Relaxed point defects in BiNb3O9 (P21/m)

Each is one defect in a periodic cell, named by the atoms that it adds and removes. Nearby atoms may have rearranged, and its site needn't be the most stable one. Unless it was free, the lattice is the bulk crystal's, which may come from another functional.

One interstitial Bi atom (Bi9Nb24O72, charge +4, atomic moments summing to 0.9 μB), relaxed in r2SCAN:
105
Lattice="-0.3113 7.5318 8.2512 0.3113 7.5318 -8.2512 -10.7604 7.5318 0.0007" pbc="T T T"
O -8.753 14.605 -7.284
O -0.55 8.014 -6.465
O -5.941 10.835 -6.515
Nb -2.302 7.435 -5.796
Nb -7.688 11.352 -5.829
Nb -2.409 11.356 -5.764
Nb -7.694 14.965 -5.834
O -2.834 9.395 -5.712
O -7.018 13.168 -5.389
Bi -10.476 16.968 -4.666
Bi -4.955 9.377 -4.639
O -3.773 7.214 -4.401
O -9.151 11.593 -4.352
O -3.811 11.584 -4.406
O -9.145 14.75 -4.354
O -6.605 10.95 -3.855
O -6.595 15.398 -3.864
O -1.261 7.822 -3.84
O -1.29 10.992 -3.838
Bi 0.001 5.637 -3.569
Bi -5.41 13.161 -3.534
O -8.893 9.344 -2.796
O -3.44 9.399 -2.809
O -8.896 16.997 -2.791
Nb -8.098 11.044 -2.612
Nb -8.076 15.298 -2.623
O -2.222 5.634 -2.531
Nb -2.731 7.556 -2.49
O -7.567 13.179 -2.538
O -2.235 13.168 -2.548
Nb -2.709 11.207 -2.429
O -4.525 7.051 -1.785
O -4.501 14.593 -1.752
O -4.499 11.757 -1.748
O -9.898 19.344 -1.732
O -9.719 11.802 -1.622
O -9.715 14.564 -1.616
O -1.708 3.31 -0.975
O -7.089 8.009 -0.964
O -1.687 7.983 -0.989
O -7.101 10.998 -0.977
O -7.096 15.361 -0.981
O -7.093 18.347 -0.96
O -1.691 10.848 -0.938
Bi -8.148 13.179 -0.36
O -4.831 9.403 -0.188
O -4.828 16.954 -0.192
O -10.162 9.441 -0.136
O -10.159 17 -0.141
Nb -5.395 3.821 -0.03
Nb -5.389 7.473 -0.031
Nb -10.725 7.696 -0.007
Nb -0.045 7.776 0.012
Nb -5.309 11.194 0.011
Nb -0.057 11.49 0.047
Nb -5.303 15.165 0.014
Nb -0.162 3.839 0.067
O -6.003 5.646 0.144
O -0.446 5.656 0.177
O -6.042 13.178 0.184
O -0.605 13.223 0.212
O -3.696 7.096 0.947
O -3.702 4.197 0.956
O -9.045 11.7 1.045
O -3.686 11.774 0.984
O -3.679 14.582 0.978
O -9.045 14.662 1.037
O -9.053 19.292 0.977
O -6.256 7.979 1.736
O -0.878 3.297 1.811
O -0.868 8.007 1.792
O -6.245 10.83 1.771
O -0.858 10.84 1.789
O -6.24 15.52 1.773
Nb -2.686 7.439 2.468
O -3.138 9.418 2.533
Nb -2.633 11.361 2.463
O -8.562 9.38 2.578
Nb -7.991 11.266 2.608
Nb -7.987 15.052 2.612
O -8.563 16.957 2.576
O -1.946 5.635 2.787
O -7.347 13.171 2.781
O -1.888 13.171 2.853
Bi -5.266 9.399 3.593
Bi -10.781 16.911 3.579
O -4.112 7.228 3.826
O -9.49 11.61 3.898
O -4.09 11.601 3.854
O -9.485 14.732 3.895
O -1.599 7.819 4.4
O -6.981 10.975 4.43
O -1.575 10.989 4.418
O -6.976 15.375 4.426
Bi -0.39 5.638 4.609
Bi -5.706 13.155 4.596
O -3.757 9.402 5.431
Nb -3.023 7.57 5.809
Nb -3.053 11.217 5.758
O -7.846 13.171 5.753
Nb -8.441 15.044 5.844
Nb -8.461 11.291 5.852
O -4.838 11.767 6.465
O -10.207 14.576 6.521
O -2.011 7.989 7.295

O in place of one Nb atom (Bi8Nb23O73, charge +1), loosely relaxed in r2SCAN:
104
Lattice="-0.3113 7.5318 8.2512 0.3113 7.5318 -8.2512 -10.7604 7.5318 0.0007" pbc="T T T"
O -8.676 14.624 -7.282
O -0.543 8.032 -6.458
O -5.923 10.762 -6.505
Nb -7.652 11.322 -5.78
Nb -2.341 11.387 -5.779
Nb -2.308 7.491 -5.746
O -2.868 9.434 -5.692
Nb -7.764 14.968 -5.653
O -6.857 13.134 -5.344
Bi -10.456 16.919 -4.748
Bi -5.067 9.439 -4.624
O -9.293 14.709 -4.563
O -3.807 7.212 -4.433
O -9.129 11.605 -4.38
O -3.95 11.74 -4.366
O -1.317 7.827 -3.876
O -6.696 10.815 -3.895
O -1.393 10.99 -3.866
O -6.452 15.28 -3.937
Bi 0.045 5.795 -3.56
Bi -5.394 13.374 -3.601
O -8.838 9.441 -2.814
O -3.479 9.436 -2.835
O -7.184 13.052 -2.559
O -8.601 16.753 -2.639
O -2.24 5.662 -2.543
Nb -8.032 11.318 -2.463
O -2.208 13.186 -2.51
Nb -2.798 7.616 -2.421
Nb -2.758 11.264 -2.413
O -7.954 15.655 -2.196
O -4.572 14.54 -1.853
O -4.539 7.028 -1.808
O -4.56 11.783 -1.79
O -10.127 14.595 -1.834
O -9.895 19.231 -1.776
O -9.784 11.839 -1.709
O -7.342 15.824 -1.098
O -1.646 3.323 -0.986
O -7.043 7.957 -1.024
O -1.792 8.008 -0.936
O -7.115 10.753 -0.942
O -1.713 10.879 -0.947
O -7.118 18.467 -0.915
O -4.952 16.842 -0.309
O -4.782 9.372 -0.216
Nb -10.696 15.198 -0.183
O -10.159 16.97 -0.212
O -10.175 9.422 -0.139
Nb -5.324 18.641 -0.075
Nb -0.013 3.946 0.004
Nb -10.604 7.648 -0.024
Nb -5.383 11.085 -0.045
Nb -5.461 7.343 0.09
Nb -0.027 11.426 0.055
O -6.048 13.149 0.102
Nb -5.323 14.82 0.078
O -5.959 5.582 0.167
O -0.604 5.657 0.213
O -0.543 13.189 0.178
O -3.664 7.07 0.946
O -9.075 14.601 0.895
O -3.698 4.142 0.97
O -3.732 11.717 0.968
O -3.678 14.57 0.956
O -9.06 19.273 1.024
O -9.095 11.674 1.069
O -6.323 15.469 1.648
O -6.253 7.978 1.723
O -0.877 8.014 1.746
O -0.893 3.295 1.796
O -6.26 10.806 1.758
O -0.873 10.826 1.783
Nb -2.567 7.509 2.377
Nb -8.109 14.978 2.417
Nb -7.987 11.343 2.513
Nb -2.693 11.38 2.453
O -8.584 16.921 2.499
O -8.518 9.358 2.634
O -3.18 9.393 2.559
O -1.956 5.652 2.836
O -7.345 13.165 2.82
O -1.984 13.184 2.76
Bi -5.325 9.374 3.634
Bi -10.71 17.057 3.585
O -4.092 11.617 3.846
O -9.488 14.715 3.834
O -4.152 7.171 3.865
O -9.476 11.506 3.929
O -1.629 7.824 4.406
O -6.981 10.948 4.446
O -1.603 10.953 4.391
O -6.962 15.351 4.361
Bi -5.686 13.229 4.648
Bi -0.369 5.655 4.665
O -3.763 9.411 5.452
O -7.862 13.213 5.73
Nb -8.406 15.237 5.741
Nb -3.002 7.632 5.816
Nb -2.981 11.267 5.772
Nb -8.381 11.403 5.824
O -4.806 11.724 6.483
O -10.177 14.588 6.468
O -1.981 7.946 7.304

O in place of one Nb atom (Bi8Nb23O73, charge +3), loosely relaxed in r2SCAN:
104
Lattice="-0.3113 7.5318 8.2512 0.3113 7.5318 -8.2512 -10.7604 7.5318 0.0007" pbc="T T T"
O -8.693 14.63 -7.318
O -0.548 8.009 -6.45
O -5.932 10.78 -6.478
Nb -2.347 7.539 -5.754
Nb -7.666 11.35 -5.766
Nb -2.308 11.392 -5.79
Nb -7.744 15.02 -5.759
O -2.876 9.435 -5.706
O -6.857 13.197 -5.326
Bi -10.422 16.881 -4.763
Bi -5.065 9.492 -4.623
O -9.238 14.753 -4.56
O -3.816 7.228 -4.437
O -9.109 11.646 -4.357
O -3.942 11.728 -4.353
O -6.317 15.503 -4.015
O -1.312 7.822 -3.882
O -6.66 10.887 -3.872
O -1.39 10.982 -3.888
Bi -5.37 13.375 -3.657
Bi 0.104 5.84 -3.558
O -3.472 9.44 -2.83
O -8.8 9.487 -2.798
O -2.279 5.637 -2.586
O -7.134 13.118 -2.557
O -8.59 16.763 -2.609
O -2.193 13.199 -2.498
Nb -2.802 7.628 -2.444
Nb -2.712 11.263 -2.436
Nb -7.997 11.363 -2.427
O -7.92 15.7 -2.175
O -4.547 7.024 -1.828
O -4.525 11.747 -1.756
O -4.586 14.505 -1.843
O -10.107 14.61 -1.823
O -9.866 19.244 -1.759
O -9.758 11.873 -1.706
O -1.64 3.314 -1.011
O -7.053 7.954 -1.025
O -1.8 7.99 -0.951
O -1.685 10.866 -0.963
O -7.374 15.841 -1.038
O -7.11 10.788 -0.892
O -7.116 18.455 -0.917
O -4.967 16.811 -0.293
O -4.777 9.345 -0.224
O -10.197 9.424 -0.15
Nb -10.718 15.199 -0.18
O -10.162 16.974 -0.195
Nb -5.318 11.068 -0.067
Nb -5.327 18.62 -0.052
Nb -0.007 3.956 -0.01
Nb -10.66 7.662 -0.043
Nb -5.458 7.313 0.06
Nb -0.023 11.431 0.055
Nb -5.332 14.772 0.083
O -5.982 5.568 0.172
O -0.615 5.661 0.22
O -6.044 13.096 0.178
O -0.56 13.189 0.168
O -3.662 7.023 0.911
O -9.117 14.618 0.929
O -3.7 4.126 0.981
O -9.077 11.695 1.037
O -3.72 11.681 0.986
O -3.679 14.547 0.951
O -9.076 19.293 1.043
O -6.335 15.461 1.64
O -6.243 7.991 1.69
O -0.881 3.293 1.781
O -0.962 8.079 1.751
O -0.908 10.794 1.779
O -6.191 10.705 1.901
Nb -2.632 7.479 2.371
Nb -8.103 14.996 2.41
O -8.568 9.38 2.541
Nb -7.996 11.354 2.492
Nb -2.638 11.415 2.469
O -8.576 16.952 2.525
O -3.438 9.349 2.58
O -1.952 5.664 2.819
O -7.361 13.17 2.823
O -2.046 13.177 2.794
Bi -5.309 9.55 3.64
Bi -10.694 17.044 3.616
O -4.194 11.521 3.835
O -9.515 14.768 3.841
O -4.11 7.112 3.878
O -9.381 11.491 3.937
O -1.639 7.829 4.408
O -6.91 10.865 4.436
O -1.68 10.888 4.354
O -6.967 15.361 4.363
Bi -5.704 13.279 4.645
Bi -0.393 5.76 4.657
O -3.894 9.39 5.378
O -7.851 13.214 5.715
Nb -8.416 15.264 5.743
Nb -3.053 7.618 5.801
Nb -3 11.291 5.785
Nb -8.39 11.418 5.846
O -10.209 14.607 6.443
O -4.809 11.704 6.504
O -2.024 7.98 7.285

O in place of one Nb atom (Bi8Nb23O73, charge -1), loosely relaxed in r2SCAN:
104
Lattice="-0.3113 7.5318 8.2512 0.3113 7.5318 -8.2512 -10.7604 7.5318 0.0007" pbc="T T T"
O -8.696 14.65 -7.302
O -0.537 8.003 -6.478
O -5.921 10.803 -6.48
Nb -7.688 11.359 -5.787
Nb -2.35 11.389 -5.777
Nb -2.268 7.494 -5.722
O -2.84 9.396 -5.746
Nb -7.804 15.007 -5.641
O -7.023 13.175 -5.439
Bi -5.026 9.492 -4.653
Bi -10.447 17.032 -4.739
O -9.303 14.722 -4.554
O -3.807 7.199 -4.421
O -3.783 11.549 -4.436
O -9.132 11.595 -4.387
O -6.526 15.365 -3.973
O -1.324 7.817 -3.856
O -6.656 10.91 -3.87
O -1.285 10.979 -3.856
Bi -5.539 13.374 -3.569
Bi 0.058 5.806 -3.53
O -8.878 9.43 -2.821
O -3.464 9.418 -2.832
O -2.24 13.183 -2.563
O -8.64 16.781 -2.605
O -2.221 5.662 -2.519
Nb -2.734 11.26 -2.472
Nb -8.048 11.383 -2.467
O -7.469 13.131 -2.481
Nb -2.795 7.611 -2.41
O -7.972 15.684 -2.199
O -4.543 7.021 -1.801
O -10.152 14.586 -1.789
O -4.555 14.612 -1.788
O -9.886 19.224 -1.784
O -4.502 11.73 -1.744
O -9.867 11.782 -1.718
O -7.341 15.835 -1.11
O -1.683 3.319 -0.954
O -7.046 7.966 -1.023
O -7.091 10.769 -0.962
O -1.703 10.865 -0.987
O -1.809 8.005 -0.91
O -7.105 18.473 -0.926
O -10.191 9.422 -0.158
O -4.774 9.354 -0.194
O -4.952 16.859 -0.244
O -10.177 16.959 -0.202
Nb -5.366 11.08 -0.077
Nb -10.717 15.186 -0.129
Nb -5.319 18.659 -0.06
Nb -0.015 3.934 0.007
Nb -10.616 7.644 -0.026
Nb -0.048 11.417 0.037
Nb -5.483 7.352 0.091
O -6.032 13.153 0.108
O -0.561 13.184 0.143
Nb -5.266 14.811 0.087
O -5.976 5.588 0.18
O -0.625 5.644 0.241
O -3.68 4.153 0.947
O -3.682 7.06 0.947
O -9.067 14.607 0.906
O -9.072 11.715 1.028
O -3.737 11.725 0.983
O -3.65 14.531 0.988
O -9.065 19.249 0.984
O -6.251 7.991 1.729
O -6.305 15.48 1.657
O -0.839 3.27 1.823
O -0.876 8.011 1.781
O -6.26 10.812 1.751
O -0.873 10.84 1.763
Nb -2.62 7.5 2.4
Nb -8.073 15.004 2.409
O -3.151 9.422 2.519
Nb -7.974 11.357 2.48
Nb -2.689 11.392 2.457
O -8.565 16.924 2.513
O -8.578 9.414 2.568
O -1.951 5.65 2.829
O -7.34 13.179 2.829
O -1.938 13.175 2.783
Bi -5.314 9.359 3.602
Bi -10.737 17 3.579
O -4.079 7.29 3.836
O -9.48 14.725 3.833
O -9.483 11.523 3.912
O -4.079 11.644 3.854
O -1.561 7.831 4.426
O -7.004 10.94 4.428
O -1.604 10.937 4.404
O -6.96 15.37 4.368
Bi -5.673 13.245 4.638
Bi -0.36 5.689 4.659
O -3.763 9.43 5.459
O -7.865 13.223 5.727
Nb -8.416 15.264 5.73
Nb -3.023 7.639 5.78
Nb -2.977 11.268 5.779
Nb -8.372 11.417 5.814
O -4.806 11.729 6.489
O -10.174 14.576 6.462
O -1.992 7.934 7.271

O in place of one Nb atom (Bi8Nb23O73, charge -3), loosely relaxed in r2SCAN:
104
Lattice="-0.3113 7.5318 8.2512 0.3113 7.5318 -8.2512 -10.7604 7.5318 0.0007" pbc="T T T"
O -8.68 14.646 -7.32
O -0.577 7.983 -6.486
O -5.897 10.825 -6.46
Nb -2.417 7.42 -5.882
Nb -7.725 11.274 -5.774
O -2.823 9.385 -5.716
Nb -2.304 11.327 -5.735
Nb -7.729 14.947 -5.635
O -7.038 13.113 -5.466
Bi -5.02 9.455 -4.658
Bi -10.463 16.827 -4.699
O -9.325 14.72 -4.599
O -3.811 7.184 -4.461
O -3.771 11.521 -4.405
O -9.127 11.571 -4.388
O -6.446 15.262 -4.145
O -1.284 7.799 -3.856
O -6.658 10.855 -3.867
O -1.261 10.963 -3.808
Bi 0.031 5.784 -3.551
Bi -5.528 13.326 -3.566
O -8.844 9.363 -2.829
O -3.457 9.391 -2.838
O -2.264 13.16 -2.55
O -2.21 5.637 -2.535
Nb -2.739 7.567 -2.451
Nb -8.059 11.313 -2.458
O -7.488 13.072 -2.526
Nb -2.784 11.224 -2.448
O -8.88 16.879 -2.429
O -7.545 16.261 -2.281
O -4.523 7.051 -1.833
O -10.156 14.556 -1.812
O -4.616 14.66 -1.84
O -9.869 19.239 -1.757
O -9.871 11.733 -1.713
O -4.518 11.761 -1.741
O -7.023 7.963 -1.072
O -1.705 3.307 -0.971
O -1.721 10.865 -0.969
O -7.349 15.742 -0.962
O -1.793 7.969 -0.93
O -7.072 10.79 -0.945
O -7.07 18.497 -0.82
O -10.223 9.401 -0.151
O -4.738 9.473 -0.202
Nb -10.677 15.131 -0.151
O -4.82 16.974 -0.227
Nb -5.519 15.285 -0.146
O -10.268 16.945 -0.111
Nb -0.046 3.881 0.006
Nb -10.614 7.602 0.031
Nb -5.344 7.752 0
Nb -0.028 11.398 0.001
Nb -5.471 11.465 0.019
Nb -5.352 3.967 0.052
O -5.996 13.229 0.099
O -0.621 5.619 0.228
O -5.887 5.701 0.186
O -0.573 13.173 0.168
O -3.667 7.097 0.942
O -3.8 14.691 0.904
O -3.618 4.196 0.994
O -9.08 11.69 1.022
O -3.725 11.754 1
O -9.096 14.538 0.952
O -9.072 19.225 0.994
O -6.293 8.059 1.621
O -6.35 15.511 1.655
O -0.834 3.245 1.821
O -0.86 7.983 1.8
O -6.279 10.848 1.754
O -0.868 10.852 1.794
Nb -2.59 7.439 2.412
Nb -8.068 14.927 2.432
O -3.135 9.402 2.504
Nb -8.049 11.3 2.504
Nb -2.661 11.356 2.467
O -8.577 16.878 2.51
O -8.564 9.383 2.604
O -7.327 13.136 2.814
O -1.974 13.186 2.77
O -1.927 5.617 2.853
Bi -5.259 9.324 3.559
Bi -10.749 16.934 3.588
O -4.069 7.259 3.81
O -9.495 14.681 3.838
O -9.469 11.546 3.918
O -4.077 11.623 3.864
O -1.585 7.852 4.427
O -6.96 10.914 4.429
O -1.61 10.925 4.407
O -6.962 15.314 4.354
Bi -0.294 5.532 4.719
Bi -5.733 13.23 4.663
O -3.782 9.402 5.445
O -7.91 13.131 5.716
Nb -8.443 15.148 5.738
Nb -3.004 7.582 5.778
Nb -8.292 11.177 5.846
Nb -3.029 11.222 5.764
O -4.81 11.766 6.499
O -10.192 14.547 6.483
O -1.996 7.91 7.262

O in place of one Nb atom (Bi8Nb23O73, charge -5), loosely relaxed in r2SCAN:
104
Lattice="-0.3113 7.5318 8.2512 0.3113 7.5318 -8.2512 -10.7604 7.5318 0.0007" pbc="T T T"
O -8.667 14.646 -7.301
O -0.591 7.977 -6.524
O -5.934 10.802 -6.489
Nb -2.386 7.406 -5.85
Nb -2.385 11.339 -5.786
O -2.83 9.397 -5.722
Nb -7.704 11.323 -5.74
Nb -7.756 15.002 -5.596
O -7.021 13.141 -5.45
Bi -5.024 9.343 -4.66
Bi -10.521 16.913 -4.664
O -9.343 14.702 -4.62
O -3.775 7.228 -4.405
O -9.139 11.561 -4.374
O -3.744 11.571 -4.391
O -6.47 15.296 -4.055
O -6.668 10.848 -3.879
O -1.228 7.822 -3.807
O -1.237 10.948 -3.833
Bi 0.048 5.811 -3.501
Bi -5.541 13.354 -3.55
O -8.23 16.7 -3.067
O -8.819 9.342 -2.822
O -3.417 9.398 -2.814
O -2.189 5.636 -2.518
Nb -2.736 11.226 -2.465
O -7.484 13.037 -2.518
O -2.183 13.157 -2.544
O -9.545 17.096 -2.534
Nb -2.751 7.571 -2.428
Nb -8.056 11.27 -2.442
O -4.494 7.034 -1.793
O -10.097 14.572 -1.775
O -4.534 14.583 -1.83
O -9.858 11.717 -1.708
O -4.472 11.732 -1.737
O -9.882 19.419 -1.685
O -1.697 3.318 -0.966
O -7.033 7.929 -1.031
O -1.678 10.871 -0.978
O -7.133 18.411 -0.961
O -1.758 7.973 -0.922
O -7.043 10.76 -0.939
O -7.147 15.499 -0.835
O -4.746 9.395 -0.185
O -4.807 16.982 -0.201
O -10.197 9.423 -0.12
Nb -10.645 15.17 -0.13
Nb -5.574 15.214 -0.147
O -10.235 16.985 -0.052
Nb -0.048 3.904 0.031
Nb -5.356 7.642 0.039
Nb -5.405 11.383 0.008
Nb -0.003 11.455 0.011
O -5.891 5.636 0.124
Nb -10.61 7.629 0.059
O -0.601 5.651 0.214
O -5.9 13.151 0.17
O -0.595 13.203 0.232
O -3.69 4.191 0.965
O -3.646 7.058 0.96
O -9.062 11.728 1.009
O -3.656 11.681 0.993
O -9.081 14.561 0.981
O -3.682 14.589 0.956
O -9.056 19.256 1.019
O -6.241 7.994 1.685
O -0.883 3.305 1.771
O -0.844 7.983 1.811
O -6.226 10.817 1.762
O -0.842 10.856 1.818
O -6.241 15.527 1.82
Nb -2.582 7.45 2.426
Nb -8.018 14.972 2.436
O -8.492 9.4 2.495
O -3.122 9.392 2.529
Nb -8.003 11.32 2.474
Nb -2.615 11.347 2.486
O -8.575 16.898 2.503
O -1.923 5.616 2.836
O -7.299 13.153 2.787
O -1.946 13.168 2.84
Bi -5.284 9.341 3.574
Bi -10.689 16.93 3.607
O -4.046 7.251 3.831
O -9.474 14.708 3.83
O -9.446 11.564 3.865
O -4.067 11.607 3.867
O -1.544 7.797 4.432
O -1.603 10.904 4.429
O -6.895 11.006 4.389
O -6.96 15.337 4.382
Bi -0.357 5.662 4.672
Bi -5.792 13.095 4.687
O -3.753 9.394 5.451
Nb -8.491 11.071 5.745
O -7.911 13.119 5.669
Nb -3.025 7.587 5.808
Nb -3.015 11.234 5.768
Nb -8.421 15.083 5.764
O -4.827 11.731 6.455
O -10.21 14.584 6.481
O -1.97 7.935 7.254
Nb -5.756 11.348 8.232

O in place of one Nb atom (Bi8Nb23O73, charge -7), relaxed in r2SCAN:
104
Lattice="-0.3113 7.5318 8.2512 0.3113 7.5318 -8.2512 -10.7604 7.5318 0.0007" pbc="T T T"
Nb -5.161 11.363 -8.174
O -0.553 7.994 -6.492
O -5.985 10.842 -6.475
Nb -2.359 7.468 -5.81
O -2.841 9.441 -5.684
Nb -2.401 11.378 -5.725
Nb -7.802 11.547 -5.63
O -8.935 13.181 -5.544
O -6.567 13.159 -5.501
Nb -7.786 14.823 -5.548
Bi -5.092 9.455 -4.663
Bi -10.393 16.99 -4.532
O -3.767 7.226 -4.39
O -3.813 11.611 -4.354
O -9.318 15.115 -4.364
O -9.234 11.314 -4.22
O -6.558 15.31 -3.992
O -6.71 10.905 -3.888
O -1.217 7.873 -3.8
O -1.279 11.061 -3.767
Bi -10.54 13.432 -3.675
Bi -5.518 13.362 -3.497
O -3.41 9.432 -2.796
O -8.835 9.337 -2.716
O -7.664 13.046 -2.69
O -9.071 17.101 -2.744
O -2.182 5.666 -2.537
O -2.236 13.202 -2.501
Nb -2.73 7.57 -2.437
Nb -2.742 11.236 -2.388
Nb -8.13 11.272 -2.368
O -4.492 7.085 -1.776
O -10.084 14.565 -1.79
O -9.883 11.759 -1.656
O -4.475 11.758 -1.669
O -4.507 14.653 -1.75
O -9.878 19.415 -1.716
O -6.997 7.996 -1.011
O -7.046 18.359 -0.98
O -1.74 3.374 -0.946
O -1.768 7.986 -0.919
O -7.024 10.848 -0.909
O -1.666 10.946 -0.921
O -7.095 15.53 -0.903
O -10.281 9.499 -0.156
Nb -10.642 15.15 -0.165
O -10.288 16.981 -0.208
O -4.757 9.433 -0.116
Nb -5.565 15.261 -0.108
O -4.774 17.026 -0.135
Nb -0.095 3.937 0.069
O -5.903 5.674 0.099
Nb -10.589 7.676 0.091
Nb -5.357 7.663 0.086
Nb -5.385 11.427 0.089
Nb -10.666 18.973 0.066
O -0.64 5.706 0.229
O -5.888 13.209 0.208
O -0.451 13.227 0.267
O -8.88 7.398 0.895
O -8.898 19.008 0.867
O -3.703 4.244 1.024
O -3.657 7.086 1.001
O -9.097 11.745 1.029
O -3.635 11.717 1.045
O -9.077 14.618 0.987
O -3.652 14.64 0.993
O -6.273 8.02 1.731
O -0.934 3.376 1.775
O -0.867 8.008 1.787
O -6.233 10.88 1.803
O -0.797 10.878 1.829
O -6.248 15.568 1.835
Nb -2.561 7.498 2.454
O -3.148 9.416 2.545
Nb -8.047 11.318 2.508
Nb -2.578 11.365 2.546
Nb -8.034 15.029 2.468
O -8.475 9.44 2.609
O -8.572 16.937 2.562
O -7.309 13.192 2.818
O -1.908 13.203 2.839
O -1.951 5.657 2.876
Bi -5.345 9.273 3.578
Bi -10.636 16.913 3.68
O -4.13 7.276 3.853
O -9.472 11.703 3.87
O -4.068 11.672 3.87
O -9.466 14.73 3.875
O -1.605 7.815 4.437
O -1.626 10.902 4.419
O -6.968 10.986 4.432
O -6.949 15.38 4.413
Bi -0.379 5.652 4.739
Bi -5.759 13.159 4.693
O -3.766 9.429 5.46
O -7.886 13.174 5.738
Nb -3.029 7.632 5.846
Nb -8.45 11.113 5.779
Nb -3.045 11.286 5.78
Nb -8.394 15.088 5.808
O -4.818 11.776 6.472
O -10.19 14.6 6.522
O -1.959 7.958 7.284

O in place of one Nb atom (Bi8Nb23O73, charge -2, atomic moments summing to 0.9 μB), loosely relaxed in r2SCAN:
104
Lattice="-0.3113 7.5318 8.2512 0.3113 7.5318 -8.2512 -10.7604 7.5318 0.0007" pbc="T T T"
O -8.674 14.656 -7.296
O -0.545 8.002 -6.471
O -5.915 10.804 -6.485
Nb -2.31 7.484 -5.775
O -2.841 9.403 -5.75
Nb -7.689 11.348 -5.798
Nb -2.33 11.382 -5.773
Nb -7.773 15.016 -5.585
O -7.027 13.16 -5.452
Bi -5.027 9.478 -4.664
Bi -10.436 16.984 -4.698
O -9.322 14.726 -4.566
O -3.812 7.206 -4.441
O -9.129 11.588 -4.398
O -3.777 11.551 -4.435
O -6.488 15.337 -4.054
O -1.33 7.815 -3.868
O -6.658 10.897 -3.88
O -1.279 10.976 -3.844
Bi -5.522 13.372 -3.582
Bi 0.023 5.813 -3.543
O -8.871 9.41 -2.83
O -3.469 9.422 -2.839
O -2.254 13.185 -2.564
O -2.214 5.664 -2.525
Nb -2.743 11.263 -2.478
Nb -8.059 11.37 -2.482
O -7.459 13.113 -2.499
O -8.634 16.817 -2.514
Nb -2.79 7.613 -2.421
O -7.898 15.694 -2.056
O -4.542 7.024 -1.823
O -4.512 11.74 -1.753
O -10.22 14.582 -1.806
O -4.576 14.634 -1.81
O -9.883 19.233 -1.779
O -9.867 11.771 -1.717
O -1.688 3.32 -0.96
O -7.037 7.965 -1.047
O -7.092 10.764 -0.974
O -1.714 10.877 -0.986
O -1.838 8.005 -0.902
O -7.291 15.9 -0.917
O -7.055 18.491 -0.933
O -10.208 9.417 -0.154
O -4.756 9.367 -0.211
O -4.852 16.898 -0.202
O -10.237 16.958 -0.165
Nb -5.373 11.082 -0.083
Nb -10.73 15.167 -0.139
Nb -0.014 3.915 0.011
Nb -10.583 7.62 0.014
Nb -0.045 11.407 0.029
Nb -5.355 14.851 0.033
Nb -5.286 18.677 -0.045
Nb -5.477 7.367 0.077
O -6.038 13.16 0.092
O -0.56 13.186 0.149
O -5.957 5.603 0.184
O -0.632 5.631 0.246
O -3.678 7.07 0.948
O -9.092 14.589 0.914
O -3.653 4.194 0.959
O -9.071 11.711 1.027
O -3.749 11.736 0.98
O -3.71 14.571 0.959
O -9.059 19.237 0.969
O -6.262 8.022 1.677
O -6.271 10.816 1.734
O -6.319 15.494 1.664
O -0.83 3.258 1.834
O -0.876 8.006 1.789
O -0.871 10.862 1.773
Nb -2.614 7.489 2.405
Nb -8.088 14.997 2.404
O -3.139 9.425 2.508
Nb -7.98 11.352 2.488
Nb -2.693 11.391 2.452
O -8.574 16.916 2.505
O -8.584 9.413 2.576
O -1.937 5.648 2.841
O -7.34 13.179 2.811
O -1.953 13.188 2.767
Bi -5.304 9.346 3.588
Bi -10.738 16.996 3.579
O -4.076 7.294 3.824
O -9.491 14.711 3.828
O -9.485 11.53 3.911
O -4.069 11.653 3.853
O -1.565 7.84 4.432
O -1.602 10.943 4.399
O -6.983 10.95 4.408
O -6.964 15.359 4.355
Bi -5.706 13.24 4.646
Bi -0.335 5.667 4.675
O -3.764 9.432 5.453
O -7.882 13.195 5.707
Nb -8.422 15.229 5.725
Nb -3.011 7.641 5.792
Nb -8.369 11.334 5.814
Nb -2.982 11.267 5.773
O -4.798 11.745 6.483
O -10.175 14.567 6.472
O -1.99 7.924 7.276
